Relaxed structures: Al0.4375Ga0.5625Sb/In0.3125Al0.6875Sb on In0.3125Ga0.6875Sb(110)

Each layer is strained to the substrate's lattice, and an alloy is one quasirandom cell.

A superlattice of the two layers (Al36Ga18In10Sb64), relaxed in r2SCAN:
128
Lattice="8.8247 0 0 0 12.48 0 0 0 35.0019" pbc="T T T"
Al 8.812 6.272 1.044
Sb 2.206 10.925 1.044
Sb 6.618 10.891 1.039
Sb 6.607 4.716 1.058
Sb 2.219 4.783 1.141
Ga 4.429 6.269 1.08
Al 4.429 12.446 1.057
Al 8.808 12.446 1.096
Sb 4.422 1.581 3.198
Sb 8.816 1.583 3.225
Al 2.209 3.125 3.235
Ga 6.617 3.125 3.206
Sb 4.417 7.832 3.231
Sb 8.822 7.828 3.221
Al 2.205 9.368 3.219
Al 6.621 9.362 3.232
Ga 4.418 0.022 5.36
Ga 8.821 0.024 5.379
Sb 2.207 4.712 5.386
Sb 6.618 4.701 5.354
Ga 4.417 6.237 5.366
Ga 8.821 6.238 5.362
Sb 2.208 10.972 5.361
Sb 6.619 10.964 5.376
Sb 0 1.608 7.512
Sb 4.412 1.601 7.501
Ga 2.21 3.137 7.523
Ga 6.614 3.133 7.505
Sb 4.421 7.818 7.511
Sb 8.814 7.825 7.504
Al 2.207 9.365 7.501
Ga 6.615 9.363 7.509
Al 4.418 0.006 9.649
Al 8.818 0.006 9.648
Sb 2.215 4.708 9.672
Sb 6.611 4.696 9.665
Ga 4.419 6.243 9.665
Al 8.821 6.244 9.668
Sb 6.618 10.936 9.662
Sb 2.206 10.95 9.656
Sb 4.422 1.576 11.815
Sb 8.814 1.584 11.802
Al 2.21 3.119 11.827
Ga 6.613 3.122 11.818
Sb 0.001 7.834 11.828
Sb 4.411 7.826 11.816
Al 2.208 9.375 11.818
Al 6.616 9.37 11.837
Ga 8.819 0.011 13.949
Sb 6.617 4.731 13.943
Ga 4.417 0.009 13.971
Sb 2.206 4.737 13.959
Ga 4.415 6.25 13.959
Ga 8.82 6.249 13.969
Sb 6.619 10.945 14.013
Sb 2.206 10.958 13.976
Sb 4.416 1.666 16.045
Sb 8.82 1.665 16.018
Ga 2.204 3.173 16.098
Ga 6.619 3.169 16.084
Sb 4.419 7.788 16.129
Sb 8.816 7.777 16.147
Al 2.203 9.318 16.095
Ga 6.62 9.312 16.13
In 4.433 0.036 18.326
In 8.8 0.031 18.288
Sb 6.612 4.642 18.31
Sb 2.211 4.673 18.304
Al 4.427 6.193 18.292
Al 8.808 6.193 18.325
Sb 2.206 10.849 18.253
Sb 6.616 10.772 18.345
Sb 0 1.696 20.54
Al 2.224 3.173 20.53
Sb 4.501 7.66 20.524
Sb 8.736 7.692 20.549
Al 6.603 9.275 20.545
Al 6.601 3.169 20.566
In 2.221 9.282 20.562
Sb 4.413 1.619 20.651
Sb 2.206 4.778 22.661
In 8.794 12.452 22.75
Sb 6.618 4.684 22.783
Al 4.439 6.227 22.768
Al 8.797 6.231 22.774
Sb 6.532 10.788 22.751
Al 4.445 12.457 22.771
Sb 2.292 10.893 22.857
Sb 4.512 1.551 24.914
Sb 8.731 1.625 24.99
In 2.227 3.168 24.96
Al 6.603 3.171 24.981
Sb 4.411 7.735 24.99
Sb 0.001 7.757 24.982
Al 2.219 9.282 24.981
Al 6.606 9.275 24.973
Sb 2.206 10.822 27.14
Sb 6.607 4.66 27.207
Al 4.436 6.22 27.209
Al 8.797 6.221 27.206
Sb 6.614 10.724 27.219
In 4.443 12.476 27.239
In 8.791 12.469 27.241
Sb 2.214 4.749 27.284
Al 2.222 3.18 29.449
Sb 4.506 7.667 29.446
Sb 8.731 7.689 29.445
Al 6.606 9.273 29.441
Sb 4.414 1.628 29.536
Sb 0.001 1.698 29.464
Al 6.605 3.176 29.457
In 2.218 9.276 29.465
Sb 2.206 4.761 31.593
Sb 6.532 10.815 31.618
Sb 6.619 4.659 31.697
Al 4.442 6.22 31.683
Al 8.796 6.226 31.67
Sb 2.292 10.914 31.741
Al 4.445 12.476 31.666
In 8.793 12.476 31.69
Sb 0.001 7.811 33.839
Sb 4.506 1.489 33.874
In 2.23 3.133 33.876
Al 6.598 3.137 33.9
Sb 4.413 7.775 33.877
Al 2.223 9.336 33.887
Al 6.603 9.33 33.852
Sb 8.735 1.574 33.995
